Relaxed structures from a DFT study of Zr on In's site next to a vacancy of In in In2O3 (Ia-3); on the In site with 6 O at 2.18 Å and the In site with 6 O at 2.13 to 2.23 Å

They can include metastable forms, forms that only their symmetry keeps from distorting, and reference structures, such as a clean host or a free molecule. Many lattices were held, and may come from another functional. Learned potentials proposed many of the starting structures, and made any amorphous part.

A supercell with the defect (62 In, 96 O and 1 Zr atoms, charge -2), relaxed in r2SCAN:
159
Lattice="0 -10.157 -10.157 0 -10.157 10.157 -10.157 0 10.157" pbc="T T T"
In -2.156 -10.126 -7.666
In -0.015 -7.618 -7.28
O -0.941 -11.574 -6.347
O -1.42 -8.817 -5.965
In -2.519 -12.333 -5.085
O -1.428 -13.892 -4.098
O -3.677 -8.809 -4.09
O -4.102 -11.583 -3.734
O -0.969 -6.495 -3.726
O -1.33 -11.122 -3.611
In -2.177 -15.238 -2.526
In -2.881 -10.156 -2.534
In -2.205 -5.077 -2.534
In -5.069 -12.68 -2.179
In 0 -7.617 -2.199
O -6.361 -11.026 -1.469
O -3.731 -14.258 -1.429
O -1.339 -9.184 -1.418
O -0.955 -13.781 -1.328
O -4.102 -8.721 -1.333
O -0.985 -3.66 -1.339
O -1.419 -16.514 -0.952
O -3.632 -11.49 -0.962
O -1.432 -6.429 -0.977
In -5.074 -15.234 0.002
In -2.531 -13.044 0
In -5.059 -10.145 0.016
In -2.536 -7.957 0.006
In -5.08 -5.081 0
In -0.012 -5.094 0.002
In -2.546 -2.87 0.019
In -7.65 -12.35 0.078
O -3.663 -16.586 0.943
O -1.424 -11.497 0.97
O -6.498 -8.814 0.987
O -3.66 -6.432 0.972
O -1.594 -1.466 1.153
O -4.092 -13.821 1.344
O -5.968 -11.576 1.321
O -0.972 -8.74 1.342
O -4.137 -3.681 1.349
O -1.332 -14.265 1.436
O -3.728 -9.178 1.438
O -6.411 -6.048 1.426
O -1.343 -4.192 1.418
O -1.146 -18.714 1.461
O -8.696 -11.315 1.595
In -5.083 -7.618 2.207
In -0.039 -2.499 2.17
In -2.88 -15.267 2.521
In -7.293 -10.169 2.546
In -2.197 -10.164 2.539
In -2.884 -5.085 2.542
In -5.071 -12.701 2.879
In -0.006 -7.621 2.882
In -5.05 -2.523 2.88
O -6.424 -14.276 3.644
O -4.115 -16.675 3.733
O -1.347 -16.178 3.68
O -9.21 -13.827 3.73
O -0.971 -11.593 3.731
O -3.727 -11.132 3.654
O -8.81 -9.16 3.675
O -6.047 -8.736 3.741
O -4.112 -6.5 3.748
O -1.348 -6.066 3.664
O -6.411 -4.104 3.659
O -3.726 -0.947 3.664
O -3.654 -13.907 4.105
O -6.476 -11.51 4.124
O -1.435 -8.823 4.107
O -8.732 -6.404 4.11
O -3.643 -3.732 4.118
In -2.539 -17.433 5.085
In -5.085 -15.249 5.067
In 0 -15.233 5.078
In -7.632 -13.041 5.052
In -2.541 -12.365 5.079
In -5.077 -10.157 5.078
In -0.013 -10.161 5.062
In -10.151 -10.15 5.09
In -7.618 -7.95 5.077
In -2.532 -7.275 5.101
In -5.072 -5.066 5.088
In -0.003 -5.076 5.075
In -7.616 -2.869 5.073
In -5.066 -0.001 5.068
O -6.509 -16.609 6.048
O -1.429 -13.904 6.049
O -3.674 -8.811 6.027
O -8.716 -11.497 6.057
O -6.508 -6.403 6.053
O -6.048 -13.826 6.41
O -4.103 -11.583 6.41
O -9.178 -8.725 6.432
O -0.945 -6.497 6.417
O -6.048 -3.634 6.429
O -6.445 -19.418 6.511
O -3.746 -16.207 6.503
O -8.811 -14.262 6.5
O -1.326 -11.156 6.493
O -6.425 -9.181 6.5
O -3.734 -6.04 6.513
O -8.813 -4.099 6.482
In -5.095 -17.79 7.278
In -10.153 -12.692 7.276
In -0.007 -12.711 7.291
In -5.084 -7.612 7.279
In -7.278 -15.243 7.615
In -7.956 -10.154 7.618
In -2.866 -10.143 7.619
In -7.279 -5.04 7.635
In -5.075 -12.699 7.949
In -10.151 -17.804 7.979
O -1.433 -9.02 8.564
O -8.908 -1.608 8.645
O -8.818 -16.191 8.735
O -3.744 -14.27 8.736
O -6.428 -11.138 8.723
O -8.821 -6.045 8.718
O -6.034 -16.651 8.812
O -9.184 -11.577 8.821
O -4.176 -8.736 8.816
O -6.064 -6.475 8.811
O -8.494 -18.918 8.952
O -6.507 -13.897 9.178
O -3.669 -11.504 9.158
O -8.734 -8.815 9.186
O -6.479 -3.692 9.21
In -5.083 -10.164 10.148
In -2.49 -8.001 10.129
In -7.616 -17.446 10.155
In -10.151 -15.239 10.163
In -7.617 -12.359 10.152
In -10.155 -10.157 10.156
In -7.62 -7.271 10.155
O -8.724 -13.894 11.129
O -6.541 -8.826 11.122
O -8.743 -3.816 11.105
O -9.157 -16.657 11.496
O -6.057 -11.596 11.492
O -9.192 -6.547 11.489
O -8.822 -11.131 11.58
O -3.804 -9.217 11.574
O -6.421 -6.053 11.584
In -10.154 -12.7 12.35
In -5.069 -7.636 12.328
In -7.95 -15.237 12.697
In -7.274 -10.16 12.687
In -7.982 -5.081 12.684
O -8.826 -9.196 13.784
O -9.18 -13.8 13.893
O -6.055 -8.729 13.899
O -6.497 -11.499 14.254
O -8.731 -6.427 14.263
In -7.63 -7.981 15.224
O -8.704 -11.438 16.173
O -9.178 -8.77 16.547
Zr -7.987 -10.194 17.842
